Relaxed surfaces of BaNb2O6 (C2221)

Miller indices refer to the conventional cell with roughly a = 7.9 Å, b = 12.2 Å, c = 10.3 Å. A slab's termination, or an adsorbate's site, needn't be the most stable one. Unless it was free, the lattice is the bulk crystal's, which may come from another functional.

A (001) slab (4 Ba, 8 Nb and 24 O atoms), relaxed in r2SCAN with the first 14 atoms held:
36
Lattice="7.2794 0 0 -3.0784 6.5964 0 0 0 26.1389" pbc="T T F"
Nb -0.292 2.703 11.231
Nb 1.744 6.011 11.283
O 3.004 0.123 11.607
O 5.388 3.809 11.599
O 5.624 1.034 11.669
O 0.359 2.417 13.069
Ba 3.451 2.438 13.069
O 2.163 5.249 13.07
Ba -2.317 6.112 13.069
O 3.028 0.103 14.539
O 5.642 1.063 14.47
O 5.36 3.822 14.532
Nb -0.508 2.474 14.856
Nb 1.628 5.717 14.908
O 3.854 4.186 7.8
Ba 1.261 4.108 8.304
O -1.461 5.755 8.846
O -1.07 2.982 9.304
Nb 4.713 4.237 9.345
O 2.952 2.301 9.36
O 1.124 6.392 9.426
Nb 2.451 0.622 9.812
O 3.332 5.137 10.443
O 0.782 1.174 10.613
O 0.92 4.063 10.908
O 0.865 4.081 15.196
O 0.825 1.2 15.63
O 3.454 5.365 15.628
O 3.152 2.658 16.398
Nb 2.585 0.869 16.476
Nb 4.526 3.933 16.476
O -1.21 2.779 16.738
O 1.189 6.533 16.737
Ba 6.566 0.468 17.911
O 1.869 0.568 18.065
O 4.514 4.714 18.065

A (010) slab (8 Ba, 16 Nb and 48 O atoms), relaxed in r2SCAN with the first 32 atoms held:
72
Lattice="7.8205 0 0 0 10.3388 0 0 0 26.9379" pbc="T T F"
Ba 0 2.585 11.302
O 2.231 7.754 11.395
O 5.589 7.754 11.395
O 3.912 5.532 11.874
O 3.908 9.976 11.874
Ba 3.91 2.585 12
Nb 5.697 5.916 12.097
Nb 2.123 9.593 12.097
Nb 1.813 5.967 12.157
Nb 6.007 9.541 12.157
O 0.017 6.354 12.351
O 7.804 9.155 12.351
O 1.718 1.123 12.867
O 6.107 1.115 12.898
O 6.103 4.047 12.867
O 1.714 4.055 12.898
O 5.624 6.284 14.04
O 2.197 9.224 14.04
O 2.193 6.292 14.071
O 5.628 9.216 14.071
O 3.893 1.184 14.587
O 3.927 3.985 14.587
Nb 6.034 0.746 14.841
Nb 2.097 0.798 14.781
Nb 1.787 4.423 14.841
Nb 5.724 4.372 14.781
Ba 0 7.754 14.938
O 7.819 0.363 15.064
O 0.002 4.807 15.064
O 1.679 2.585 15.543
O 6.141 2.585 15.543
Ba 3.91 7.754 15.636
Ba 0 7.754 7.346
O 2.008 6.1 7.724
O 5.814 6.088 7.7
O 2.007 9.421 7.7
O 5.812 9.408 7.724
O 2.153 2.589 8.259
O 5.667 2.58 8.259
O 0.002 0.88 8.389
O 7.819 4.29 8.389
Nb 5.967 0.67 8.637
Nb 1.853 4.5 8.637
Nb 2.049 0.666 8.651
Nb 5.771 4.504 8.651
Ba 3.91 7.754 8.833
O 3.909 0.568 9
O 3.911 4.602 9
O 1.602 0.292 10.462
O 6.204 0.304 10.485
O 1.616 4.866 10.485
O 6.218 4.878 10.462
O 2.308 5.461 16.475
O 5.527 5.473 16.453
O 2.294 10.035 16.453
O 5.513 10.047 16.475
O 0.001 5.737 17.938
O 7.819 9.771 17.938
Ba 0 2.585 18.105
Nb 1.861 5.835 18.287
Nb 5.763 5.839 18.301
Nb 2.057 9.669 18.301
Nb 5.96 9.673 18.287
O 3.908 6.049 18.549
O 3.912 9.459 18.549
O 6.064 7.749 18.679
O 1.757 7.759 18.679
O 1.902 0.931 19.214
O 5.917 0.918 19.238
O 5.919 4.239 19.214
O 1.903 4.251 19.238
Ba 3.91 2.585 19.592

A (001) slab (4 Ba, 8 Nb and 24 O atoms), relaxed in r2SCAN with the first 15 atoms held:
36
Lattice="7.2794 0 0 -3.0784 6.5964 0 0 0 24.7385" pbc="T T F"
O 0.802 1.259 10.485
O 3.37 5.292 10.485
O 0.855 4.089 10.847
Nb -0.292 2.703 11.231
Nb 1.744 6.011 11.283
O 3.004 0.123 11.607
O 5.388 3.809 11.599
O 5.624 1.034 11.669
O 0.359 2.417 13.069
Ba 3.451 2.438 13.069
O 2.163 5.249 13.07
Ba -2.317 6.112 13.069
O 3.028 0.103 14.539
O 5.642 1.063 14.47
O 5.36 3.822 14.532
O 1.865 1.388 7.975
O 3.762 4.318 7.963
Ba 6.73 0.395 8.326
Ba 1.218 3.941 8.329
O -1.446 5.551 9.247
O -1.106 2.789 9.283
O 1.199 6.474 9.296
Nb 2.569 0.833 9.602
Nb 4.682 4.063 9.558
O 3.344 2.509 10.038
Nb -0.398 2.373 14.928
Nb 1.751 5.643 14.966
O 0.876 4.075 15.155
O 1.002 1.327 15.531
O 3.495 5.273 15.548
Nb 2.623 0.531 16.339
Nb 4.746 3.951 16.311
O 3.454 2.553 16.501
O -1.061 2.86 16.723
O 1.23 6.44 16.728
O -1.488 5.675 16.957

A (011) slab (12 Ba, 24 Nb and 72 O atoms), relaxed in r2SCAN with the first 41 atoms held:
108
Lattice="7.8205 0 0 0 16.0526 0 0 0 28.4391" pbc="T T F"
O 2.231 6.967 12.025
O 5.589 6.967 12.025
Ba 3.91 15.065 11.965
O 0.002 2.263 12.133
Ba 0 14.53 12.415
O 2.193 3.978 12.63
O 5.624 3.997 12.604
O 3.908 10.756 12.688
Nb 2.123 11.173 12.838
Nb 6.007 11.252 12.839
O 7.804 11.65 13.01
O 2.417 1.368 13.361
O 5.457 1.368 13.361
O 1.493 9.394 13.361
O 6.274 9.394 13.361
O 7.804 7.138 13.712
Nb 6.007 7.535 13.883
Nb 2.123 7.614 13.884
O 3.908 8.032 14.034
O 2.193 14.809 14.091
O 5.624 14.791 14.118
Ba 0 4.257 14.307
O 0.002 0.472 14.588
O 2.231 11.82 14.697
O 5.589 11.82 14.697
Ba 3.91 3.723 14.757
O 2.197 5.891 14.853
O 5.628 5.862 14.867
Nb 1.787 0.549 15.025
Nb 5.724 0.537 15.103
O 0.017 13.454 15.152
O 3.927 0.637 15.524
Nb 1.813 13.554 15.573
Nb 5.697 13.542 15.651
O 1.718 8.229 15.809
O 6.107 8.2 15.823
Ba 0 10.368 15.919
O 1.679 2.27 15.979
O 6.141 2.271 15.979
O 3.912 13.618 16.088
Ba 3.91 9.834 16.369
O 5.706 1.17 7.914
O 2.138 1.255 7.897
O 5.925 10.926 8.077
Ba 7.798 2.551 8.197
Ba 3.932 2.959 8.7
O 0.033 15.845 8.73
O 5.825 13.833 9.03
O 2.047 13.909 9.048
Nb 5.904 15.754 9.067
Nb 1.981 15.866 9.057
O 3.918 15.789 9.337
O 1.711 6.526 9.411
O 6.131 6.543 9.412
O 3.741 11.635 9.53
Nb 6.01 11.889 9.497
O 0.151 12.012 9.577
Nb 2.042 12.23 9.945
O 1.7 3.469 10.077
O 6.144 3.473 10.061
O 3.913 5.156 10.498
Ba 3.982 8.864 10.631
O 6.139 0.35 10.818
O 1.711 0.411 10.812
Nb 2.016 5.426 10.768
Nb 5.962 5.442 10.791
Ba 0.041 8.407 10.944
O 6.037 10.416 10.892
O 1.804 10.456 10.976
O 3.94 2.121 11.184
O 0.003 5.406 11.31
Nb 5.754 2.369 11.723
O 2.172 12.923 11.742
Nb 1.848 2.37 11.776
O 5.664 12.838 11.829
O 1.716 15.377 16.568
O 6.102 15.352 16.596
O 7.819 6.123 16.674
Nb 6.038 6.516 16.881
Nb 2.117 6.576 16.881
O 3.915 6.907 16.863
O 1.43 12.68 17.292
O 6.44 12.66 17.265
O 3.897 2.679 17.45
O 2.206 4.815 17.696
O 5.551 4.794 17.681
Nb 2.031 2.89 17.772
Nb 5.974 2.916 17.78
O 0.009 3.12 17.933
O 1.776 10.241 18.024
O 5.913 10.204 17.959
Ba 3.9 15.832 18.301
O 6.062 7.567 18.54
O 1.864 7.592 18.55
O 3.926 12.237 18.677
Ba 7.82 15.779 18.747
O 1.975 1.52 18.989
O 5.817 1.519 18.96
Nb 5.77 12.366 19.033
Nb 2.093 12.334 19.07
Nb 1.814 9.207 19.531
Nb 5.868 9.206 19.48
O 1.854 14.002 19.679
O 5.954 14.037 19.653
O 3.986 9.115 19.823
O 0.029 8.978 20.072
O 6.187 11.1 20.323
O 1.849 11.073 20.424

A (021) slab (8 Ba, 16 Nb and 48 O atoms), relaxed in r2SCAN with the first 28 atoms held:
72
Lattice="7.8205 0 0 -3.9103 12.0246 0 0 0 26.3583" pbc="T T F"
Nb 1.813 4.656 11.261
Nb 5.697 4.67 11.338
O -1.718 6.67 11.631
O 1.714 6.679 11.6
O 3.893 10.01 11.613
Nb 2.097 10.441 11.643
Nb -1.787 10.516 11.619
O -0.002 10.959 11.623
O 3.912 4.886 11.725
Ba 0 1.761 12.635
Ba 3.91 7.485 13.122
O -1.714 9.207 13.101
O 1.718 9.184 13.124
Ba 3.91 1.405 13.236
O 1.546 4.445 13.179
O 6.327 4.445 13.179
O -2.193 11.73 13.235
O 2.197 11.707 13.257
Ba 0 7.128 13.723
O 3.912 4.003 14.633
O 6.103 2.219 14.728
O 3.908 9.955 14.735
Nb 2.123 10.398 14.74
Nb -1.813 10.473 14.715
O -0.017 10.904 14.745
O 1.714 2.21 14.759
Nb 5.697 4.219 15.02
Nb 1.813 4.233 15.098
O 5.988 2.19 7.947
O 2.282 7.984 7.879
O 1.803 2.203 7.978
Ba -0.018 4.115 8.16
Ba 3.801 9.985 8.762
O -0.126 7.075 8.967
O 2.076 5.322 9.398
Nb 1.765 7.287 9.431
O 5.731 5.269 9.501
O 3.911 1.133 9.578
Nb 2.045 1.512 9.596
Nb 5.861 1.527 9.588
O 4.137 7.509 9.62
O -0.028 1.83 9.905
Nb -1.875 7.245 9.864
O 2.31 11.707 10.129
O -1.646 9.127 10.234
O -2.366 11.731 10.182
O 1.758 9.051 10.318
O 0.008 4.357 10.924
O 2.27 2.701 11.112
O 5.548 2.711 11.122
O 5.58 6.211 15.224
O 2.274 6.151 15.263
O 0.021 4.511 15.442
O 2.157 11.849 16.03
O -2.263 11.774 16.129
O -1.553 9.173 16.176
O 1.577 9.192 16.217
Nb 1.918 1.624 16.508
O 0.025 7.038 16.459
O 3.734 1.359 16.665
Nb 1.932 7.338 16.78
Nb -2.073 7.392 16.76
O 3.891 7.752 16.777
Nb 6.079 1.623 16.879
O 2.11 3.586 16.905
O 5.737 3.591 16.907
O 0.128 1.816 17.359
Ba 0.201 10.927 17.594
Ba -0.039 4.771 18.2
O 5.549 0.952 18.443
O -1.817 6.713 18.383
O 1.817 6.671 18.42

A (201) slab (12 Ba, 24 Nb and 72 O atoms), relaxed in r2SCAN with the first 38 atoms held:
108
Lattice="12.2799 0 0 6.1399 11.0536 0 0 0 26.7723" pbc="T T F"
Ba 4.539 2.418 11.557
Ba 11.377 2.418 11.557
O 5.144 7.847 11.816
O 8.608 9.396 11.852
O 6.14 10.525 12.04
O 14.232 3.721 12.069
O 7.615 4.495 12.345
O 14.779 9.234 12.303
Nb 10.522 9.566 12.322
Nb 16.722 9.604 12.365
O 9.812 0.442 12.647
O 4.665 5.174 12.602
Nb 7.898 0.004 12.887
O 10.328 5.937 12.907
O 12.28 10.217 12.854
Nb 7.838 11 12.893
O 3.641 0.266 13.092
O 7.136 1.824 13.128
Ba 7.741 7.253 13.386
Ba 13.183 7.253 13.386
O 0.996 1.628 13.644
O 9.781 3.186 13.68
Nb 14.038 3.448 13.886
Nb 7.838 3.505 13.879
O 12.28 4.288 13.918
O 10.328 8.569 13.866
O 3.672 3.009 14.126
O 16.944 9.332 14.17
Nb 4.442 4.901 14.407
O 7.615 10.01 14.427
Nb 10.522 4.94 14.45
O 14.779 5.272 14.469
O 6.14 3.98 14.733
O 14.232 10.784 14.704
O 8.608 5.109 14.92
O 5.144 6.659 14.957
Ba 5.237 1.034 15.215
Ba 10.679 1.034 15.215
O 8.72 0 7.948
O 11.283 9.469 7.991
Ba 11.012 4.403 8.074
O 12.21 0.612 8.245
O 8.349 4.953 8.338
O 6.006 1.003 8.397
O 13.539 5.681 8.623
O 3.393 1.772 8.652
O 8.563 10.491 8.662
Nb 10.493 10.869 8.736
Nb 10.423 0.195 8.762
O 10.962 6.643 9.07
Nb 1.689 1.312 9.155
Nb 7.62 1.265 9.231
O 4.263 7.42 9.215
Ba 13.329 8.276 9.313
O 9.813 1.793 9.449
O 13.136 3.067 9.364
Ba 7.027 8.566 9.793
O 7.279 2.952 9.995
O 3.632 4.573 10.017
Nb 7.923 4.851 10.063
O 16.674 10.098 10.124
Nb 13.992 4.882 10.172
O 6.22 5.764 10.178
O 9.868 4.43 10.466
O 10.778 10.75 10.531
Nb 4.38 6.343 10.615
O 7.565 0.207 10.663
O 8.646 6.676 10.747
Nb 10.588 6.292 10.813
O 1.828 1.048 10.943
O 12.281 5.296 11.081
O 14.676 6.53 11.07
O 11.354 8.075 11.333
O 11.254 6.42 15.45
O 14.769 7.96 15.704
O 12.332 9.098 15.725
O 7.993 2.426 15.871
Nb 16.658 8.178 15.995
O 13.637 3.365 16.118
O 8.543 7.836 16.121
Nb 10.582 8.287 16.119
O 10.785 3.71 16.273
O 9.803 10.082 16.342
O 6.02 9.254 16.38
Nb 7.894 9.656 16.628
O 1.216 0.601 16.674
O 4.393 4.608 16.723
Nb 13.945 9.623 16.705
O 15.871 10.022 16.754
Ba 7.086 5.803 17.014
O 3.633 1.864 17.065
O 7.131 0.337 17.405
Nb 1.52 2.231 17.484
Ba 13.159 6.217 17.488
Nb 7.855 2.093 17.642
O 4.644 7.455 17.635
O 10.977 7.759 17.743
Nb 4.291 3.308 17.955
Nb 10.561 3.511 18.074
O 9.586 1.556 18.186
O 8.652 3.916 18.207
O 13.817 8.675 18.192
O 12.159 2.234 18.416
O 6.111 2.88 18.374
O 7.683 9.574 18.414
Ba 17.451 10.162 18.699
O 2.614 3.419 18.829
O 11.378 4.865 18.869

A (112) slab (12 Ba, 24 Nb and 72 O atoms), relaxed in r2SCAN with the first 43 atoms held:
108
Lattice="7.2794 0 0 -1.1226 16.7613 0 0 0 28.4169" pbc="T T F"
Ba -0.373 8.705 11.969
O 2.72 8.689 11.982
O 3.88 4.201 12.215
O -0.292 12.546 12.243
O 0.05 5.961 12.252
O 4.97 10.691 12.28
O 1.906 14.179 12.379
Nb 2.787 2.604 12.518
Nb 5.651 4.961 12.568
O 4.118 16.227 12.642
O 2.223 11.376 12.699
O 1.187 1.507 12.91
O 4.519 13.467 13.026
Ba -0.361 15.549 13.174
O 6.422 3.445 13.268
Nb 3.37 10.048 13.252
Nb 5.648 12.118 13.592
O 3.933 1.75 13.675
Ba 2.317 6.405 13.772
O 4.734 8.464 13.937
O 1.919 3.701 14.033
O -0.266 10.575 14.248
O 5.117 5.726 14.303
O 0.074 7.785 14.548
Nb 3.7 16.73 14.518
Nb 0.508 2.439 14.609
O 6.449 1.027 14.703
O 2.276 9.372 14.73
O 4.237 11.257 14.679
O 1.882 15.972 14.699
Ba 2.329 13.248 14.977
O -0.764 13.265 14.963
Nb 5.535 7.428 15.24
O 4.501 15.217 15.213
Nb 0.505 9.533 15.552
O 1.637 1.567 15.784
Ba 3.828 3.513 16.038
O 6.921 3.497 16.051
O 4.251 0.769 16.321
O 1.891 5.499 16.349
O 3.909 7.354 16.312
O -0.321 15.77 16.284
O 6.107 8.987 16.448
O -0.211 9.271 7.727
O 2.167 11.354 7.676
Ba 2.631 13.955 8.016
O 5.383 14.003 8.153
O 0.764 15.764 8.281
O 2.86 1.622 8.379
O 1.026 4.835 8.627
O 4.502 6.804 8.642
Nb 1.375 10.038 8.585
O 6.371 0.03 8.718
Nb 5.958 7.948 8.711
Nb -1.015 15.382 9.027
O 2.612 8.775 9.053
Ba 3.534 4.001 9.186
Nb 2.712 0.335 9.61
O -0.094 7.133 9.723
O 0.573 13.43 9.808
O 5.182 9.069 9.928
Ba 5.516 11.92 9.871
O 2.933 15.722 10.104
O 0.813 10.769 10.213
Nb 0.551 5.056 10.33
O 6.038 4.34 10.549
Nb 3.488 7.609 10.532
O 3.206 12.976 10.486
O -0.004 16.748 10.548
O 2.316 6.229 10.598
O 5.462 14.671 10.784
O 3.49 1.624 10.954
O 1.477 3.583 11.023
Ba 6.399 1.649 11.102
Nb 1.38 12.66 11.267
O 4.781 6.816 11.557
Nb 3.728 14.69 11.552
Nb 1.363 16.617 16.603
O 1.076 11.061 16.66
Nb 5.815 14.09 16.742
O 6.422 6.19 16.76
O 4.294 12.994 16.929
O 1.492 8.378 17.102
O 2.123 14.964 17.215
Nb 0.401 4.971 17.377
Ba 3.85 10.432 17.53
Nb 2.698 7.096 17.806
O -0.218 13.321 17.79
Ba 6.546 0.939 17.892
O 1.602 3.357 18.097
O 4.922 15.168 18.144
O 2.236 0.623 18.334
O 3.871 5.31 18.309
O 4.468 2.563 18.352
Nb 0.619 11.471 18.509
Nb 3.19 14.266 18.62
O 1.183 6.195 18.724
O 6.177 10.882 18.777
O 3.77 8.045 18.906
O 2.315 12.578 18.903
Ba 6.67 8.179 18.95
O 6.482 4.408 19.082
Nb 4.674 4.072 19.345
O 1.372 10.049 19.288
Nb 2.158 2.252 19.448
O 2.828 15.202 20.018
O 0.65 1.867 20.238
O 3.361 3.336 20.593

A (023) slab (16 Ba, 32 Nb and 96 O atoms), relaxed in r2SCAN with the first 58 atoms held:
144
Lattice="7.8205 0 0 -3.9103 21.123 0 0 0 27.821" pbc="T T F"
O 3.927 9.007 11.922
O 3.912 12.129 11.944
O 3.908 1.464 12.002
Ba 3.91 5.832 12.098
Nb 2.123 1.846 12.227
Nb 6.007 1.923 12.243
O 3.893 18.841 12.331
O 1.493 0 12.408
O 6.274 0 12.408
Ba 0 5.223 12.44
Nb 1.787 9 12.429
Nb 5.724 9.027 12.355
Nb -2.123 12.123 12.387
Ba 3.91 15.9 12.375
O -0.017 2.282 12.485
Nb 1.813 12.096 12.461
Nb 2.097 19.2 12.573
Nb -1.787 19.277 12.588
Ba 0 15.291 12.717
O -0.002 19.659 12.814
O 0.002 8.994 12.872
O 0.017 12.116 12.893
O -1.714 17.402 13.218
O 1.718 17.371 13.226
O -2.231 13.635 13.647
O 2.231 13.635 13.647
O 2.193 10.586 13.682
O 5.624 10.609 13.659
O 2.417 7.884 13.91
O 5.457 7.884 13.91
O 2.193 5.183 14.139
O 2.231 2.133 14.174
O 5.589 2.133 14.174
O 5.624 5.16 14.162
O -2.193 19.52 14.595
O 2.197 19.489 14.603
O 0.017 3.653 14.928
O 0.002 6.775 14.949
O 3.908 17.233 15.007
Ba 0 0.478 15.104
Nb 2.123 17.615 15.233
Nb -1.813 17.692 15.248
O -0.017 13.487 15.336
Nb 5.697 3.646 15.434
Nb 1.813 3.672 15.36
Nb 1.787 6.769 15.392
Ba 0 10.546 15.381
O -1.546 15.769 15.413
O 1.493 15.769 15.413
Ba 0 20.992 15.446
Nb 5.724 6.742 15.466
O -0.017 18.051 15.49
Nb -1.813 13.846 15.578
Nb 2.123 13.923 15.593
Ba 3.91 9.937 15.723
O 3.908 14.305 15.819
O 3.912 3.639 15.877
O 3.927 6.762 15.899
O 2.075 15.978 8.028
O -2.055 15.798 8.18
O 2.117 19.231 8.307
O -2.21 12.579 8.41
O 5.738 8.736 8.543
O 2.231 12.748 8.498
O 2.011 8.758 8.566
O 2.038 5.145 8.916
O 5.696 5.161 8.859
O -0.121 17.825 8.886
O 3.883 2.997 9.016
O -0.02 6.887 9.138
Ba 0.056 11.416 9.14
O 0.014 14.223 9.073
Nb 1.858 17.549 9.081
O -0.042 3.319 9.151
Nb 1.875 14.407 9.249
Nb 5.884 7.161 9.335
Nb -2.102 14.164 9.291
Nb 1.917 7.169 9.35
Ba 3.872 10.756 9.369
Nb -1.909 17.213 9.41
O 4.094 17.754 9.377
Nb 2.09 3.383 9.516
Nb 5.93 3.426 9.498
O 3.879 6.957 9.633
Ba 0.158 20.64 9.657
O 3.955 14.416 9.844
Ba 3.889 20.412 9.928
O 1.783 1.531 10.186
O 5.973 1.537 10.221
O 1.814 16.126 10.546
O -1.725 19.06 10.661
O -1.741 16.024 10.78
O 1.669 18.904 10.764
O -1.515 13.275 10.999
O 1.598 13.321 11.047
O -1.704 10.508 11.14
O 6.112 7.367 11.244
O 1.702 10.475 11.157
O 1.687 7.355 11.26
O 2.194 3.774 11.384
O 5.753 3.833 11.355
O 2.189 11.995 16.443
O -2.07 11.937 16.459
O 1.691 8.413 16.563
O 6.116 8.405 16.575
O 1.695 5.298 16.661
O 6.114 5.259 16.683
O 6.259 2.421 16.771
O 1.601 2.52 16.832
O 2.195 17.981 17.07
O -2.166 20.898 17.056
O -2.18 17.847 17.16
O 2.126 20.764 17.256
O -1.856 14.23 17.602
O 1.79 14.244 17.634
Ba 0.089 16.501 17.906
O 3.88 1.332 18.002
O 3.887 8.806 18.191
Ba 3.831 16.267 18.162
Nb -1.894 12.348 18.317
Nb 2.084 12.384 18.31
Ba 3.868 5.01 18.442
O -0.159 19.157 18.413
Nb -1.963 19.692 18.405
Nb 5.705 1.378 18.511
Nb 1.924 8.603 18.474
Nb 5.891 8.602 18.481
Nb 1.886 1.623 18.613
Ba -0.119 4.404 18.714
O -0.019 8.881 18.683
O -0.041 12.452 18.668
Nb 2.101 19.371 18.741
O 0.024 1.587 18.761
O 3.878 12.769 18.807
O 2.041 10.624 18.912
O 5.699 10.606 18.948
O 4.051 19.079 18.929
O 5.592 3.041 19.326
O 2.019 7.026 19.273
O 5.76 7.007 19.253
O 2.17 3.214 19.444
O 1.812 17.707 19.536
O -1.824 21.078 19.664
O 1.826 20.958 19.767
